Relaxed structures: Pd5Sn

The outermost plane of Pd on both faces of a (110) film of Pd5Sn was replaced by Ni, Cu or Pt. The film has 24 atoms in its cell. They relaxed, at the in-plane lattice that an earlier step gave it.

A (110) film of Pd5Sn, about 9 Å thick ({111} on the underlying cubic axes), relaxed in PBEsol:
24
Lattice="8.55 0 0 0 4.7335 0 0 0 19.7966" pbc="T T F"
Pd 0.008 2.202 6.493
Pd 2.886 2.167 6.495
Pd 5.709 2.178 6.542
Pd 4.316 4.531 6.546
Sn 1.474 4.558 6.502
Pd 7.12 4.567 6.536
Pd 1.461 2.894 8.739
Sn 7.088 2.904 8.746
Pd 0.003 0.546 8.796
Pd 2.864 0.525 8.772
Pd 5.688 0.525 8.795
Pd 4.258 2.88 8.768
Pd 4.292 1.228 11.029
Pd 2.862 3.583 11.001
Pd 5.686 3.584 11.025
Pd 8.547 3.562 11.001
Sn 1.462 1.204 11.051
Pd 7.089 1.215 11.058
Pd 2.841 1.93 13.254
Pd 5.664 1.941 13.302
Pd 8.542 1.907 13.303
Pd 1.43 4.275 13.26
Pd 4.234 4.311 13.251
Sn 7.076 4.284 13.295

A (110) film of Pd5Sn, about 9 Å thick ({111} on the underlying cubic axes), relaxed in r2SCAN:
24
Lattice="8.55 0 0 0 4.7335 0 0 0 19.7966" pbc="T T F"
Pd 0.023 2.202 6.435
Pd 2.887 2.175 6.44
Pd 5.722 2.183 6.495
Pd 4.317 4.541 6.497
Sn 1.486 4.564 6.471
Pd 7.144 4.566 6.49
Pd 1.451 2.901 8.716
Pd 4.264 2.885 8.75
Sn 7.082 2.91 8.723
Pd 2.861 0.53 8.757
Pd 5.697 0.529 8.781
Pd 0 0.557 8.787
Pd 4.286 1.224 11.047
Pd 0 3.551 11.01
Pd 2.853 3.579 11.015
Pd 5.689 3.578 11.04
Sn 1.468 1.198 11.074
Pd 7.099 1.208 11.081
Pd 2.828 1.925 13.301
Pd 1.406 4.276 13.306
Pd 4.233 4.301 13.299
Sn 7.064 4.278 13.326
Pd 5.663 1.933 13.357
Pd 8.527 1.906 13.362

A (110) film of Pd5Sn, about 9 Å thick ({111} on the underlying cubic axes), with Ni for the outermost Pd, spin-polarized, relaxed in PBEsol:
24
Lattice="8.55 0 0 0 4.7335 0 0 0 19.8115" pbc="T T F"
Sn 1.266 4.682 6.528
Ni 3.248 2.008 6.704
Ni 8.197 2.205 6.728
Ni 5.719 2.086 6.767
Ni 4.527 4.466 6.773
Ni 6.991 4.529 6.767
Pd 1.479 2.852 8.524
Pd 2.894 0.481 8.677
Pd 8.495 0.558 8.821
Pd 4.298 2.875 8.771
Pd 5.706 0.533 8.878
Sn 7.069 2.91 8.889
Sn 1.481 1.198 10.922
Pd 2.844 3.575 10.934
Pd 4.252 1.233 11.04
Pd 0.055 3.55 10.991
Pd 5.656 3.627 11.135
Pd 7.071 1.257 11.287
Ni 2.831 2.023 13.045
Ni 1.559 4.313 13.045
Ni 4.023 4.376 13.039
Ni 0.353 1.904 13.084
Ni 5.302 2.101 13.108
Sn 7.284 4.16 13.283

A (110) film of Pd5Sn, about 9 Å thick ({111} on the underlying cubic axes), with Ni for the outermost Pd, spin-polarized, relaxed in r2SCAN (doubtful):
24
Lattice="8.55 0 0 0 4.7335 0 0 0 19.8115" pbc="T T F"
Sn 1.193 4.608 6.467
Ni 5.702 2.072 6.697
Ni 3.242 2.157 6.674
Ni 8.178 2.207 6.711
Ni 4.488 4.464 6.68
Ni 6.935 4.56 6.705
Pd 1.453 2.843 8.529
Pd 2.863 0.479 8.601
Pd 5.688 0.518 8.824
Pd 8.48 0.538 8.79
Pd 4.298 2.876 8.772
Sn 7.064 2.899 8.906
Sn 1.486 1.209 10.906
Pd 4.252 1.232 11.039
Pd 0.07 3.57 11.021
Pd 2.862 3.59 10.988
Pd 5.687 3.629 11.211
Pd 7.097 1.266 11.282
Ni 0.372 1.902 13.101
Ni 2.848 2.036 13.115
Ni 5.308 1.951 13.137
Ni 1.615 4.282 13.107
Ni 4.062 4.378 13.131
Sn 7.357 4.234 13.345

A (110) film of Pd5Sn, about 9 Å thick ({111} on the underlying cubic axes), with Cu for the outermost Pd, relaxed in PBEsol:
24
Lattice="8.55 0 0 0 4.7335 0 0 0 19.8115" pbc="T T F"
Sn 1.456 4.536 6.466
Cu 3.096 2.108 6.687
Cu 5.704 2.12 6.707
Cu 8.274 2.174 6.684
Cu 4.411 4.456 6.711
Cu 6.995 4.492 6.653
Pd 1.437 2.854 8.626
Pd 2.898 0.493 8.682
Pd 8.511 0.497 8.699
Pd 5.704 0.516 8.794
Pd 4.292 2.875 8.777
Sn 7.082 2.895 8.946
Sn 1.468 1.213 10.865
Pd 4.258 1.234 11.035
Pd 2.846 3.593 11.017
Pd 0.039 3.612 11.113
Pd 5.652 3.616 11.129
Pd 7.113 1.254 11.186
Cu 0.276 1.935 13.128
Cu 2.847 1.988 13.104
Cu 5.454 2 13.125
Cu 4.139 4.386 13.101
Cu 1.555 4.35 13.159
Sn 7.094 4.306 13.346

A (110) film of Pd5Sn, about 9 Å thick ({111} on the underlying cubic axes), with Cu for the outermost Pd, relaxed in r2SCAN:
24
Lattice="8.55 0 0 0 4.7335 0 0 0 19.8115" pbc="T T F"
Sn 1.457 4.539 6.424
Cu 8.268 2.176 6.648
Cu 6.995 4.491 6.616
Cu 3.089 2.117 6.651
Cu 5.701 2.129 6.673
Cu 4.4 4.469 6.673
Pd 1.423 2.859 8.607
Pd 2.888 0.5 8.664
Pd 8.509 0.501 8.679
Pd 5.705 0.519 8.771
Pd 4.292 2.88 8.758
Sn 7.077 2.898 8.938
Sn 1.473 1.21 10.874
Pd 2.845 3.59 11.04
Pd 4.258 1.229 11.053
Pd 0.041 3.608 11.132
Pd 5.662 3.609 11.148
Pd 7.127 1.249 11.205
Cu 2.849 1.98 13.138
Cu 4.15 4.373 13.138
Cu 0.283 1.932 13.164
Cu 5.461 1.992 13.16
Cu 1.555 4.351 13.196
Sn 7.093 4.303 13.388

A (110) film of Pd5Sn, about 9 Å thick ({111} on the underlying cubic axes), with Pt for the outermost Pd, relaxed in PBEsol:
24
Lattice="8.55 0 0 0 4.7335 0 0 0 19.8115" pbc="T T F"
Sn 1.451 4.547 6.425
Pt 2.933 2.158 6.493
Pt 5.707 2.169 6.527
Pt 8.489 2.193 6.48
Pt 4.361 4.517 6.537
Pt 7.067 4.558 6.506
Pd 2.86 0.523 8.745
Pd 1.452 2.884 8.706
Pd 5.703 0.531 8.84
Pd 8.541 0.537 8.794
Pd 4.268 2.888 8.783
Sn 7.097 2.908 8.801
Sn 1.453 1.201 11.011
Pd 4.282 1.22 11.028
Pd 0.009 3.571 11.018
Pd 2.847 3.578 10.971
Pd 7.098 1.224 11.105
Pd 5.69 3.585 11.067
Pt 0.061 1.916 13.331
Pt 2.843 1.94 13.284
Pt 5.617 1.951 13.318
Pt 1.483 4.284 13.306
Pt 4.189 4.325 13.274
Sn 7.099 4.295 13.386

A (110) film of Pd5Sn, about 9 Å thick ({111} on the underlying cubic axes), with Pt for the outermost Pd, relaxed in r2SCAN:
24
Lattice="8.55 0 0 0 4.7335 0 0 0 19.8115" pbc="T T F"
Pt 2.933 2.174 6.436
Pt 8.508 2.199 6.42
Sn 1.465 4.56 6.39
Pt 5.72 2.181 6.482
Pt 4.369 4.536 6.487
Pt 7.087 4.564 6.464
Pd 2.855 0.537 8.73
Pd 1.445 2.9 8.682
Pd 5.709 0.539 8.834
Pd 8.54 0.56 8.797
Pd 4.272 2.897 8.763
Sn 7.094 2.92 8.767
Sn 1.456 1.189 11.044
Pd 4.278 1.211 11.049
Pd 0.01 3.549 11.015
Pd 2.841 3.569 10.977
Pd 7.105 1.208 11.13
Pd 5.695 3.571 11.082
Pt 2.83 1.928 13.329
Pt 1.463 4.278 13.348
Pt 4.181 4.306 13.325
Pt 0.042 1.91 13.391
Pt 5.617 1.935 13.376
Sn 7.085 4.282 13.421
